Relaxed surfaces of Ca3Mg7Pd4 (C2/m)

Miller indices refer to the conventional cell with roughly a = 16.5 Å, b = 4.3 Å, c = 10.6 Å, beta = 124.5°. A slab's termination, or an adsorbate's site, needn't be the most stable one. Unless it was free, the lattice is the bulk crystal's, which may come from another functional.

A (112) slab (9 Ca, 21 Mg and 12 Pd atoms), relaxed in RPBE:
42
Lattice="8.6174 0 0 3.5261 13.4036 0 0 0 22.1863" pbc="T T F"
Mg 2.223 2.192 7.569
Pd 1.564 4.74 7.991
Mg 8.387 6.741 8.001
Ca 6.73 12.468 8.021
Pd 5.821 6.142 8.158
Mg 6.194 8.842 8.221
Mg 9.203 10.014 8.242
Mg 3.679 11.032 8.328
Ca 3.094 7.48 8.374
Mg 10.079 13.233 8.375
Ca 7.486 3.324 8.632
Pd 0.559 0.327 8.856
Pd 4.596 1.611 9.054
Mg 4.031 4.363 9.095
Pd 9.184 8.167 10.252
Pd 4.618 9.458 10.368
Mg 9.705 5.407 10.49
Ca 2.06 2.25 10.811
Mg 7.261 10.121 10.797
Mg 4.941 12.186 11.02
Ca 6.321 6.511 11.093
Mg 8.084 13.212 11.093
Mg 7.7 0.835 11.166
Mg 5.38 2.9 11.389
Ca 10.581 10.771 11.375
Mg 2.937 7.614 11.697
Pd 8.023 3.563 11.818
Pd 3.458 4.854 11.935
Mg 8.611 8.658 13.092
Pd 8.046 11.411 13.132
Pd 3.465 12.694 13.33
Ca 5.155 9.697 13.554
Ca 9.547 5.541 13.812
Mg 6.089 13.192 13.812
Mg 8.962 1.989 13.858
Mg 3.438 3.007 13.944
Mg 6.448 4.179 13.965
Pd 6.82 6.879 14.028
Ca 5.911 0.553 14.166
Mg 4.255 6.28 14.186
Pd 2.46 8.281 14.196
Mg 10.419 10.829 14.617

A (112) slab with O added as an adsorbate (9 Ca, 21 Mg, 1 O and 12 Pd atoms), relaxed in RPBE with the first 23 atoms held:
43
Lattice="8.6174 0 0 3.5261 13.4036 0 0 0 22.1863" pbc="T T F"
Mg 2.223 2.192 6.319
Pd 1.564 4.74 6.741
Mg 8.387 6.741 6.751
Ca 6.73 12.468 6.771
Pd 5.821 6.142 6.908
Mg 6.194 8.842 6.971
Mg 9.203 10.014 6.992
Ca 3.094 7.48 7.124
Mg 3.679 11.032 7.078
Mg 10.079 13.233 7.125
Ca 7.486 3.324 7.382
Pd 0.559 0.327 7.606
Pd 4.596 1.611 7.804
Mg 4.031 4.363 7.845
Pd 9.184 8.167 9.002
Pd 4.618 9.458 9.118
Mg 9.705 5.407 9.24
Mg 7.261 10.121 9.547
Ca 2.06 2.25 9.561
Ca 6.321 6.511 9.843
Mg 4.941 12.186 9.77
Mg 8.084 13.212 9.843
Mg 7.7 0.835 9.916
Mg 5.4 2.951 10.111
Ca 10.589 10.765 10.123
Mg 2.927 7.616 10.41
Pd 8.024 3.56 10.597
Pd 3.443 4.843 10.674
Mg 8.607 8.669 11.845
Pd 8.08 11.418 11.868
Pd 3.473 12.698 12.06
Ca 5.165 9.708 12.28
Ca 9.584 5.527 12.527
Mg 6.091 13.124 12.518
Mg 9.08 1.974 12.566
Mg 3.524 3.024 12.741
Mg 6.488 4.088 12.843
Mg 4.294 6.344 12.829
Pd 6.865 6.817 12.771
Pd 2.478 8.322 12.916
Ca 5.917 0.678 13.064
Mg 10.421 10.87 13.356
O 5.289 2.678 13.456

A (112) slab with O added as an adsorbate (9 Ca, 21 Mg, 1 O and 12 Pd atoms), relaxed in RPBE with the first 23 atoms held:
43
Lattice="8.6174 0 0 3.5261 13.4036 0 0 0 22.1863" pbc="T T F"
Mg 2.223 2.192 6.319
Pd 1.564 4.74 6.741
Mg 8.387 6.741 6.751
Ca 6.73 12.468 6.771
Pd 5.821 6.142 6.908
Mg 6.194 8.842 6.971
Mg 9.203 10.014 6.992
Ca 3.094 7.48 7.124
Mg 3.679 11.032 7.078
Mg 10.079 13.233 7.125
Ca 7.486 3.324 7.382
Pd 0.559 0.327 7.606
Pd 4.596 1.611 7.804
Mg 4.031 4.363 7.845
Pd 9.184 8.167 9.002
Pd 4.618 9.458 9.118
Mg 9.705 5.407 9.24
Mg 7.261 10.121 9.547
Ca 2.06 2.25 9.561
Ca 6.321 6.511 9.843
Mg 4.941 12.186 9.77
Mg 8.084 13.212 9.843
Mg 7.7 0.835 9.916
Mg 5.382 2.903 10.103
Ca 10.582 10.75 10.124
Mg 2.949 7.582 10.442
Pd 8.006 3.581 10.508
Pd 3.488 4.793 10.799
Mg 8.613 8.655 11.818
Pd 8.03 11.357 11.816
Pd 3.469 12.738 12.07
Ca 5.158 9.728 12.28
Ca 9.539 5.562 12.545
Mg 8.762 2.027 12.573
Mg 6.416 4.313 12.574
Mg 6.09 13.22 12.686
Mg 3.351 3.026 12.833
Pd 6.81 6.944 12.827
Pd 2.46 8.342 12.927
Mg 4.236 6.343 12.966
Ca 5.708 0.599 13.052
Mg 10.391 10.887 13.343
O 3.696 1.228 13.413

A (112) slab with CO added as an adsorbate (1 C, 9 Ca, 21 Mg, 1 O and 12 Pd atoms), relaxed in RPBE with the first 23 atoms held:
44
Lattice="8.6174 0 0 3.5261 13.4036 0 0 0 22.1863" pbc="T T F"
Mg 2.223 2.192 6.319
Pd 1.564 4.74 6.741
Mg 8.387 6.741 6.751
Ca 6.73 12.468 6.771
Pd 5.821 6.142 6.908
Mg 6.194 8.842 6.971
Mg 9.203 10.014 6.992
Ca 3.094 7.48 7.124
Mg 3.679 11.032 7.078
Mg 10.079 13.233 7.125
Ca 7.486 3.324 7.382
Pd 0.559 0.327 7.606
Pd 4.596 1.611 7.804
Mg 4.031 4.363 7.845
Pd 9.184 8.167 9.002
Pd 4.618 9.458 9.118
Mg 9.705 5.407 9.24
Mg 7.261 10.121 9.547
Ca 2.06 2.25 9.561
Ca 6.321 6.511 9.843
Mg 4.941 12.186 9.77
Mg 8.084 13.212 9.843
Mg 7.7 0.835 9.916
Mg 5.382 2.893 10.132
Ca 10.583 10.774 10.097
Pd 8.035 3.545 10.55
Mg 2.909 7.647 10.492
Pd 3.452 4.853 10.67
Mg 8.641 8.643 11.816
Pd 8.069 11.402 11.862
Pd 3.478 12.698 12.064
Ca 5.163 9.691 12.279
Mg 6.107 13.183 12.537
Mg 8.966 1.975 12.61
Ca 9.56 5.489 12.555
Mg 3.47 2.979 12.662
Mg 6.471 4.151 12.699
Pd 6.86 6.849 12.78
Ca 5.924 0.529 12.921
Mg 4.301 6.267 12.871
Pd 2.416 8.171 13.204
Mg 10.455 10.785 13.298
C 2.15 7.807 15.092
O 2.049 7.65 16.24

A (001) slab (6 Ca, 14 Mg and 8 Pd atoms), relaxed in RPBE:
28
Lattice="4.4488 0 0 0 16.6507 0 0 0 23.772" pbc="T T F"
Mg 0 13.933 7.494
Mg 0 0.336 8.332
Mg 2.224 8.42 8.377
Ca 2.224 11.663 9.092
Ca 0 3.45 9.282
Mg 2.224 15.194 9.403
Mg 0 6.793 9.543
Pd 0 9.46 9.532
Pd 2.224 1.253 9.637
Pd 0 13.726 10.157
Pd 2.224 5.457 10.384
Mg 0 11.298 11.603
Mg 2.224 3.011 11.79
Ca 0 0 11.886
Ca 2.224 8.325 11.886
Mg 2.224 13.64 11.982
Mg 0 5.353 12.169
Pd 2.224 11.194 13.388
Pd 0 2.925 13.615
Pd 2.224 15.397 14.135
Pd 0 7.191 14.24
Mg 0 9.857 14.229
Mg 2.224 1.457 14.369
Ca 0 13.201 14.49
Ca 2.224 4.987 14.68
Mg 2.224 8.231 15.395
Mg 0 16.315 15.44
Mg 0 2.718 16.278

A (001) slab with O added as an adsorbate (12 Ca, 28 Mg, 1 O and 16 Pd atoms), relaxed in RPBE with the first 34 atoms held:
57
Lattice="8.8976 0 0 0 16.6507 0 0 0 23.772" pbc="T T F"
Mg 0 13.933 6.244
Mg 4.449 13.933 6.244
Mg 0 0.336 7.082
Mg 4.449 0.336 7.082
Mg 2.224 8.42 7.127
Mg 6.673 8.42 7.127
Ca 2.224 11.663 7.842
Ca 6.673 11.663 7.842
Ca 0 3.45 8.032
Ca 4.449 3.45 8.032
Mg 2.224 15.194 8.153
Mg 6.673 15.194 8.153
Mg 0 6.793 8.293
Mg 4.449 6.793 8.293
Pd 0 9.46 8.282
Pd 4.449 9.46 8.282
Pd 2.224 1.253 8.387
Pd 6.673 1.253 8.387
Pd 0 13.726 8.907
Pd 4.449 13.726 8.907
Pd 2.224 5.457 9.134
Pd 6.673 5.457 9.134
Mg 0 11.298 10.353
Mg 4.449 11.298 10.353
Mg 2.224 3.011 10.54
Mg 6.673 3.011 10.54
Ca 0 0 10.636
Ca 4.449 0 10.636
Ca 2.224 8.325 10.636
Ca 6.673 8.325 10.636
Mg 2.224 13.64 10.732
Mg 6.673 13.64 10.732
Mg 0 5.353 10.919
Mg 4.449 5.353 10.919
Pd 2.224 11.214 12.137
Pd 6.673 11.206 12.151
Pd 4.528 2.88 12.256
Pd 8.818 2.88 12.256
Pd 6.673 15.426 12.88
Pd 2.224 15.472 12.861
Pd 4.458 7.199 12.984
Pd 8.889 7.199 12.984
Mg 0.014 9.867 13.017
Mg 4.435 9.867 13.017
Mg 2.224 1.591 13.2
Ca 0.013 13.231 13.248
Ca 4.435 13.231 13.248
Mg 6.673 1.539 13.318
Ca 2.224 4.925 13.445
Ca 6.673 4.971 13.451
Mg 4.455 16.348 14.141
Mg 8.892 16.348 14.141
Mg 2.224 8.182 14.161
Mg 6.673 8.23 14.152
O 2.224 3.062 14.801
Mg 0.26 2.828 15.006
Mg 4.189 2.828 15.006

A (001) slab with CO added as an adsorbate (1 C, 12 Ca, 28 Mg, 1 O and 16 Pd atoms), relaxed in RPBE with the first 34 atoms held:
58
Lattice="8.8976 0 0 0 16.6507 0 0 0 23.772" pbc="T T F"
Mg 0 13.933 6.244
Mg 4.449 13.933 6.244
Mg 0 0.336 7.082
Mg 4.449 0.336 7.082
Mg 2.224 8.42 7.127
Mg 6.673 8.42 7.127
Ca 2.224 11.663 7.842
Ca 6.673 11.663 7.842
Ca 0 3.45 8.032
Ca 4.449 3.45 8.032
Mg 2.224 15.194 8.153
Mg 6.673 15.194 8.153
Mg 0 6.793 8.293
Mg 4.449 6.793 8.293
Pd 0 9.46 8.282
Pd 4.449 9.46 8.282
Pd 2.224 1.253 8.387
Pd 6.673 1.253 8.387
Pd 0 13.726 8.907
Pd 4.449 13.726 8.907
Pd 2.224 5.457 9.134
Pd 6.673 5.457 9.134
Mg 0 11.298 10.353
Mg 4.449 11.298 10.353
Mg 2.224 3.011 10.54
Mg 6.673 3.011 10.54
Ca 0 0 10.636
Ca 4.449 0 10.636
Ca 2.224 8.325 10.636
Ca 6.673 8.325 10.636
Mg 2.224 13.64 10.732
Mg 6.673 13.64 10.732
Mg 0 5.353 10.919
Mg 4.449 5.353 10.919
Pd 2.224 11.214 12.068
Pd 6.673 11.131 12.168
Pd 0.018 2.929 12.366
Pd 4.431 2.929 12.366
Pd 6.673 15.43 12.814
Mg 2.225 1.316 13.043
Pd 0.002 7.176 12.994
Pd 4.447 7.176 12.994
Mg 0.073 9.832 12.988
Mg 4.376 9.832 12.987
Mg 6.673 1.524 13.145
Ca 4.54 13.161 13.254
Ca 8.806 13.162 13.254
Ca 2.224 4.964 13.383
Pd 2.225 15.198 13.355
Ca 6.673 5.004 13.46
Mg 6.673 8.294 14.096
Mg 2.224 8.128 14.239
Mg 4.56 16.335 14.185
Mg 8.787 16.336 14.184
Mg 0.17 2.717 15.032
Mg 4.279 2.717 15.032
C 2.225 14.263 15.061
O 2.225 13.923 16.189

A (001) slab with CO added as an adsorbate (1 C, 12 Ca, 28 Mg, 1 O and 16 Pd atoms), relaxed in RPBE with the first 34 atoms held:
58
Lattice="8.8976 0 0 0 16.6507 0 0 0 23.772" pbc="T T F"
Mg 0 13.933 6.244
Mg 4.449 13.933 6.244
Mg 0 0.336 7.082
Mg 4.449 0.336 7.082
Mg 2.224 8.42 7.127
Mg 6.673 8.42 7.127
Ca 2.224 11.663 7.842
Ca 6.673 11.663 7.842
Ca 0 3.45 8.032
Ca 4.449 3.45 8.032
Mg 2.224 15.194 8.153
Mg 6.673 15.194 8.153
Mg 0 6.793 8.293
Mg 4.449 6.793 8.293
Pd 0 9.46 8.282
Pd 4.449 9.46 8.282
Pd 2.224 1.253 8.387
Pd 6.673 1.253 8.387
Pd 0 13.726 8.907
Pd 4.449 13.726 8.907
Pd 2.224 5.457 9.134
Pd 6.673 5.457 9.134
Mg 0 11.298 10.353
Mg 4.449 11.298 10.353
Mg 2.224 3.011 10.54
Mg 6.673 3.011 10.54
Ca 0 0 10.636
Ca 4.449 0 10.636
Ca 2.224 8.325 10.636
Ca 6.673 8.325 10.636
Mg 2.224 13.64 10.732
Mg 6.673 13.64 10.732
Mg 0 5.353 10.919
Mg 4.449 5.353 10.919
Pd 2.225 11.18 12.035
Pd 6.674 11.131 12.17
Pd 4.438 2.917 12.374
Pd 0.008 2.964 12.371
Pd 6.704 15.423 12.839
Pd 0.002 7.178 12.997
Pd 4.445 7.17 12.998
Mg 0.068 9.831 12.983
Mg 4.383 9.818 12.965
Mg 2.201 1.405 13.113
Mg 6.697 1.502 13.122
Pd 2.208 15.267 13.146
Ca 4.595 13.141 13.345
Ca 8.817 13.168 13.266
Ca 2.229 4.959 13.404
Ca 6.674 5.019 13.441
Mg 6.672 8.3 14.101
Mg 4.519 16.372 14.089
Mg 2.225 8.133 14.238
Mg 8.804 16.329 14.26
C 2.22 13.966 14.63
Mg 0.048 2.727 15.048
Mg 4.411 2.745 15.043
O 2.934 13.433 15.438

A (001) slab with CO added as an adsorbate (1 C, 12 Ca, 28 Mg, 1 O and 16 Pd atoms), relaxed in RPBE with the first 34 atoms held:
58
Lattice="8.8976 0 0 0 16.6507 0 0 0 23.772" pbc="T T F"
Mg 0 13.933 6.244
Mg 4.449 13.933 6.244
Mg 0 0.336 7.082
Mg 4.449 0.336 7.082
Mg 2.224 8.42 7.127
Mg 6.673 8.42 7.127
Ca 2.224 11.663 7.842
Ca 6.673 11.663 7.842
Ca 0 3.45 8.032
Ca 4.449 3.45 8.032
Mg 2.224 15.194 8.153
Mg 6.673 15.194 8.153
Mg 0 6.793 8.293
Mg 4.449 6.793 8.293
Pd 0 9.46 8.282
Pd 4.449 9.46 8.282
Pd 2.224 1.253 8.387
Pd 6.673 1.253 8.387
Pd 0 13.726 8.907
Pd 4.449 13.726 8.907
Pd 2.224 5.457 9.134
Pd 6.673 5.457 9.134
Mg 0 11.298 10.353
Mg 4.449 11.298 10.353
Mg 2.224 3.011 10.54
Mg 6.673 3.011 10.54
Ca 0 0 10.636
Ca 4.449 0 10.636
Ca 2.224 8.325 10.636
Ca 6.673 8.325 10.636
Mg 2.224 13.64 10.732
Mg 6.673 13.64 10.732
Mg 0 5.353 10.919
Mg 4.449 5.353 10.919
Pd 6.683 11.237 12.052
Pd 0.003 2.938 12.371
Pd 4.447 2.922 12.372
Pd 2.228 11.148 12.412
Pd 2.227 15.445 12.833
Mg 4.585 9.8 12.947
Pd 6.682 15.419 12.887
Pd 4.476 7.161 12.997
Pd 8.861 7.162 13.01
Mg 8.75 9.805 13.012
Mg 2.216 1.462 13.112
Mg 6.686 1.466 13.142
Ca 4.566 13.2 13.339
Ca 8.843 13.195 13.279
Ca 6.672 4.942 13.418
Ca 2.226 5.011 13.42
Mg 2.226 8.286 14.022
C 2.145 12.025 14.234
Mg 0.01 16.312 14.205
Mg 4.45 16.346 14.164
Mg 6.655 8.085 14.317
Mg 0.067 2.73 15.054
Mg 4.383 2.733 15.054
O 3.011 12.216 15.059

A (001) slab (12 Ca, 28 Mg and 16 Pd atoms), relaxed in RPBE with the first 34 atoms held:
56
Lattice="8.8976 0 0 0 16.6507 0 0 0 23.772" pbc="T T F"
Mg 0 13.933 6.244
Mg 4.449 13.933 6.244
Mg 0 0.336 7.082
Mg 4.449 0.336 7.082
Mg 2.224 8.42 7.127
Mg 6.673 8.42 7.127
Ca 2.224 11.663 7.842
Ca 6.673 11.663 7.842
Ca 0 3.45 8.032
Ca 4.449 3.45 8.032
Mg 2.224 15.194 8.153
Mg 6.673 15.194 8.153
Mg 0 6.793 8.293
Mg 4.449 6.793 8.293
Pd 0 9.46 8.282
Pd 4.449 9.46 8.282
Pd 2.224 1.253 8.387
Pd 6.673 1.253 8.387
Pd 0 13.726 8.907
Pd 4.449 13.726 8.907
Pd 2.224 5.457 9.134
Pd 6.673 5.457 9.134
Mg 0 11.298 10.353
Mg 4.449 11.298 10.353
Mg 2.224 3.011 10.54
Mg 6.673 3.011 10.54
Ca 0 0 10.636
Ca 4.449 0 10.636
Ca 2.224 8.325 10.636
Ca 6.673 8.325 10.636
Mg 2.224 13.64 10.732
Mg 6.673 13.64 10.732
Mg 0 5.353 10.919
Mg 4.449 5.353 10.919
Pd 2.224 11.203 12.138
Pd 6.673 11.191 12.146
Pd 4.45 2.919 12.367
Pd 8.896 2.918 12.368
Pd 2.225 15.369 12.923
Pd 6.673 15.372 12.908
Pd 0 7.188 12.986
Pd 4.449 7.188 12.986
Mg 0.008 9.851 13.007
Mg 4.441 9.851 13.007
Mg 2.225 1.428 13.135
Mg 6.673 1.426 13.124
Ca 4.453 13.193 13.255
Ca 8.893 13.194 13.256
Ca 2.224 4.976 13.415
Ca 6.673 4.984 13.417
Mg 2.224 8.205 14.17
Mg 6.673 8.221 14.157
Mg 4.453 16.281 14.241
Mg 8.894 16.282 14.24
Mg 4.465 2.714 15.046
Mg 8.882 2.714 15.046

A (40-1) slab (12 Ca, 28 Mg and 16 Pd atoms), relaxed in RPBE:
56
Lattice="4.4488 0 0 0 35.7935 0 0 0 23.1626" pbc="T T F"
Ca 2.224 6.256 7.759
Ca 0 24.18 7.809
Ca 0 0.118 7.999
Mg 0 3.527 8.407
Mg 0 15.047 8.543
Mg 2.224 33.002 8.453
Mg 2.224 21.475 8.551
Mg 0 8.572 8.796
Mg 2.224 26.552 8.816
Pd 2.224 1.988 9.118
Pd 0 20.096 9.343
Pd 2.224 10.096 9.382
Mg 2.224 12.847 9.437
Pd 0 28.07 9.399
Mg 0 30.8 9.421
Pd 0 5.946 9.696
Pd 2.224 23.953 9.746
Pd 0 33.552 9.899
Pd 2.224 15.562 10.018
Mg 0 17.456 10.419
Mg 2.224 4.46 10.517
Mg 2.224 35.329 10.54
Mg 0 22.468 10.61
Mg 0 10.811 10.696
Mg 2.224 28.782 10.745
Ca 0 1.869 11.361
Ca 2.224 19.784 11.397
Ca 2.224 8.054 11.578
Ca 0 26.004 11.585
Ca 0 14.275 11.765
Ca 2.224 32.19 11.801
Mg 0 5.277 12.418
Mg 2.224 23.248 12.466
Mg 2.224 11.591 12.553
Mg 0 29.599 12.645
Mg 0 34.523 12.623
Mg 2.224 16.603 12.744
Pd 0 18.497 13.144
Pd 2.224 0.507 13.264
Pd 0 10.106 13.416
Pd 2.224 28.113 13.467
Mg 2.224 3.259 13.741
Mg 0 21.212 13.725
Pd 2.224 5.989 13.763
Pd 2.224 13.963 13.819
Pd 0 23.963 13.781
Pd 0 32.071 14.045
Mg 0 7.507 14.346
Mg 2.224 25.487 14.367
Mg 0 12.584 14.611
Mg 2.224 19.012 14.619
Mg 0 1.057 14.709
Mg 2.224 30.532 14.755
Ca 2.224 33.941 15.164
Ca 2.224 9.879 15.354
Ca 0 27.803 15.404

A (40-1) slab with O added as an adsorbate (24 Ca, 56 Mg, 1 O and 32 Pd atoms), relaxed in RPBE with the first 62 atoms held:
113
Lattice="8.8976 0 0 0 35.7935 0 0 0 23.1626" pbc="T T F"
Ca 2.224 6.256 6.509
Ca 6.673 6.256 6.509
Ca 0 24.18 6.559
Ca 4.449 24.18 6.559
Ca 0 0.118 6.749
Ca 4.449 0.118 6.749
Mg 0 3.527 7.157
Mg 4.449 3.527 7.157
Mg 2.224 33.002 7.203
Mg 6.673 33.002 7.203
Mg 0 15.047 7.293
Mg 4.449 15.047 7.293
Mg 2.224 21.475 7.301
Mg 6.673 21.475 7.301
Mg 0 8.572 7.546
Mg 4.449 8.572 7.546
Mg 2.224 26.552 7.566
Mg 6.673 26.552 7.566
Pd 2.224 1.988 7.868
Pd 6.673 1.988 7.868
Pd 2.224 10.096 8.132
Pd 6.673 10.096 8.132
Pd 0 20.096 8.093
Pd 4.449 20.096 8.093
Pd 0 28.07 8.149
Pd 4.449 28.07 8.149
Mg 2.224 12.847 8.187
Mg 6.673 12.847 8.187
Mg 0 30.8 8.171
Mg 4.449 30.8 8.171
Pd 0 5.946 8.446
Pd 4.449 5.946 8.446
Pd 2.224 23.953 8.496
Pd 6.673 23.953 8.496
Pd 0 33.552 8.649
Pd 4.449 33.552 8.649
Pd 2.224 15.562 8.768
Pd 6.673 15.562 8.768
Mg 0 17.456 9.169
Mg 4.449 17.456 9.169
Mg 2.224 4.46 9.267
Mg 6.673 4.46 9.267
Mg 2.224 35.329 9.29
Mg 6.673 35.329 9.29
Mg 0 10.811 9.446
Mg 4.449 10.811 9.446
Mg 0 22.468 9.36
Mg 4.449 22.468 9.36
Mg 2.224 28.782 9.495
Mg 6.673 28.782 9.495
Ca 0 1.869 10.111
Ca 4.449 1.869 10.111
Ca 2.224 19.784 10.147
Ca 6.673 19.784 10.147
Ca 2.224 8.054 10.328
Ca 6.673 8.054 10.328
Ca 0 26.004 10.335
Ca 4.449 26.004 10.335
Ca 0 14.275 10.515
Ca 4.449 14.275 10.515
Ca 2.224 32.19 10.551
Ca 6.673 32.19 10.551
Mg 0.005 5.272 11.184
Mg 4.444 5.272 11.184
Mg 6.673 23.227 11.201
Mg 2.224 23.375 11.224
Mg 2.224 11.604 11.321
Mg 6.673 11.607 11.32
Mg 4.45 34.508 11.391
Mg 8.896 34.508 11.391
Mg 2.224 16.603 11.503
Mg 6.673 16.605 11.506
Mg 4.496 29.529 11.506
Mg 8.851 29.529 11.506
Pd 0.003 18.5 11.912
Pd 4.446 18.5 11.912
Pd 2.224 0.486 12.022
Pd 6.673 0.485 12.021
Pd 2.224 28.153 12.006
Pd 4.451 10.118 12.175
Pd 8.895 10.118 12.175
Pd 6.673 28.01 12.25
Mg 2.224 3.261 12.477
Mg 6.673 3.255 12.48
Pd 2.224 6.01 12.525
Pd 6.673 5.994 12.509
Mg 0.032 21.215 12.525
Mg 4.417 21.215 12.525
Pd 4.468 23.926 12.529
Pd 8.879 23.926 12.529
Pd 2.224 13.976 12.584
Pd 6.673 13.975 12.588
Pd 4.466 32.046 12.791
Pd 8.881 32.046 12.791
Mg 4.459 7.509 13.101
Mg 8.888 7.509 13.101
Mg 6.673 25.414 13.168
Mg 0.001 12.594 13.378
Mg 4.447 12.594 13.378
Mg 2.224 18.987 13.405
Mg 6.673 19.014 13.39
Mg 0.001 1.039 13.477
Mg 4.448 1.039 13.477
Mg 6.673 30.429 13.54
Mg 2.224 30.488 13.456
Mg 2.224 24.681 13.899
Ca 2.224 33.893 13.914
Ca 6.673 33.894 13.918
Ca 2.224 9.871 14.111
Ca 6.673 9.893 14.121
Ca 0.404 27.299 14.238
Ca 4.044 27.299 14.238
O 2.224 26.358 14.883

A (40-1) slab with O added as an adsorbate (24 Ca, 56 Mg, 1 O and 32 Pd atoms), relaxed in RPBE with the first 62 atoms held:
113
Lattice="8.8976 0 0 0 35.7935 0 0 0 23.1626" pbc="T T F"
Ca 2.224 6.256 6.509
Ca 6.673 6.256 6.509
Ca 0 24.18 6.559
Ca 4.449 24.18 6.559
Ca 0 0.118 6.749
Ca 4.449 0.118 6.749
Mg 0 3.527 7.157
Mg 4.449 3.527 7.157
Mg 2.224 33.002 7.203
Mg 6.673 33.002 7.203
Mg 0 15.047 7.293
Mg 4.449 15.047 7.293
Mg 2.224 21.475 7.301
Mg 6.673 21.475 7.301
Mg 0 8.572 7.546
Mg 4.449 8.572 7.546
Mg 2.224 26.552 7.566
Mg 6.673 26.552 7.566
Pd 2.224 1.988 7.868
Pd 6.673 1.988 7.868
Pd 2.224 10.096 8.132
Pd 6.673 10.096 8.132
Pd 0 20.096 8.093
Pd 4.449 20.096 8.093
Pd 0 28.07 8.149
Pd 4.449 28.07 8.149
Mg 2.224 12.847 8.187
Mg 6.673 12.847 8.187
Mg 0 30.8 8.171
Mg 4.449 30.8 8.171
Pd 0 5.946 8.446
Pd 4.449 5.946 8.446
Pd 2.224 23.953 8.496
Pd 6.673 23.953 8.496
Pd 0 33.552 8.649
Pd 4.449 33.552 8.649
Pd 2.224 15.562 8.768
Pd 6.673 15.562 8.768
Mg 0 17.456 9.169
Mg 4.449 17.456 9.169
Mg 2.224 4.46 9.267
Mg 6.673 4.46 9.267
Mg 2.224 35.329 9.29
Mg 6.673 35.329 9.29
Mg 0 10.811 9.446
Mg 4.449 10.811 9.446
Mg 0 22.468 9.36
Mg 4.449 22.468 9.36
Mg 2.224 28.782 9.495
Mg 6.673 28.782 9.495
Ca 0 1.869 10.111
Ca 4.449 1.869 10.111
Ca 2.224 19.784 10.147
Ca 6.673 19.784 10.147
Ca 2.224 8.054 10.328
Ca 6.673 8.054 10.328
Ca 0 26.004 10.335
Ca 4.449 26.004 10.335
Ca 0 14.275 10.515
Ca 4.449 14.275 10.515
Ca 2.224 32.19 10.551
Ca 6.673 32.19 10.551
Mg 4.449 5.219 11.224
Mg 2.229 23.273 11.231
Mg 6.668 23.273 11.231
Mg 0 5.111 11.331
Mg 2.224 11.615 11.321
Mg 6.674 11.615 11.321
Mg 0 29.62 11.407
Mg 4.449 29.623 11.414
Mg 0 34.518 11.398
Mg 4.449 34.496 11.381
Mg 2.224 16.608 11.507
Mg 6.674 16.608 11.507
Pd 0 18.5 11.906
Pd 4.449 18.503 11.904
Pd 2.287 0.41 11.994
Pd 6.61 0.41 11.994
O 0 3.115 12.176
Pd 0 10.145 12.172
Pd 4.449 10.134 12.179
Pd 2.223 28.134 12.231
Pd 6.675 28.134 12.231
Mg 2.082 3.253 12.417
Mg 6.816 3.253 12.417
Pd 2.253 6.062 12.509
Pd 6.645 6.062 12.509
Mg 0 21.223 12.485
Mg 4.449 21.229 12.49
Pd 0 23.981 12.539
Pd 2.227 13.981 12.586
Pd 6.671 13.981 12.586
Pd 4.449 24 12.557
Pd 0 32.068 12.821
Pd 4.449 32.069 12.818
Mg 0 7.528 13.041
Mg 4.449 7.543 13.107
Mg 2.213 25.505 13.142
Mg 6.685 25.505 13.142
Mg 0 1.239 13.248
Mg 4.449 1.157 13.433
Mg 0 12.616 13.387
Mg 4.449 12.602 13.391
Mg 2.226 19.026 13.383
Mg 6.672 19.026 13.383
Mg 2.228 30.548 13.537
Mg 6.67 30.548 13.537
Ca 2.219 33.967 13.922
Ca 6.679 33.967 13.922
Ca 2.213 9.892 14.118
Ca 6.685 9.892 14.118
Ca 0 27.835 14.176
Ca 4.449 27.808 14.167
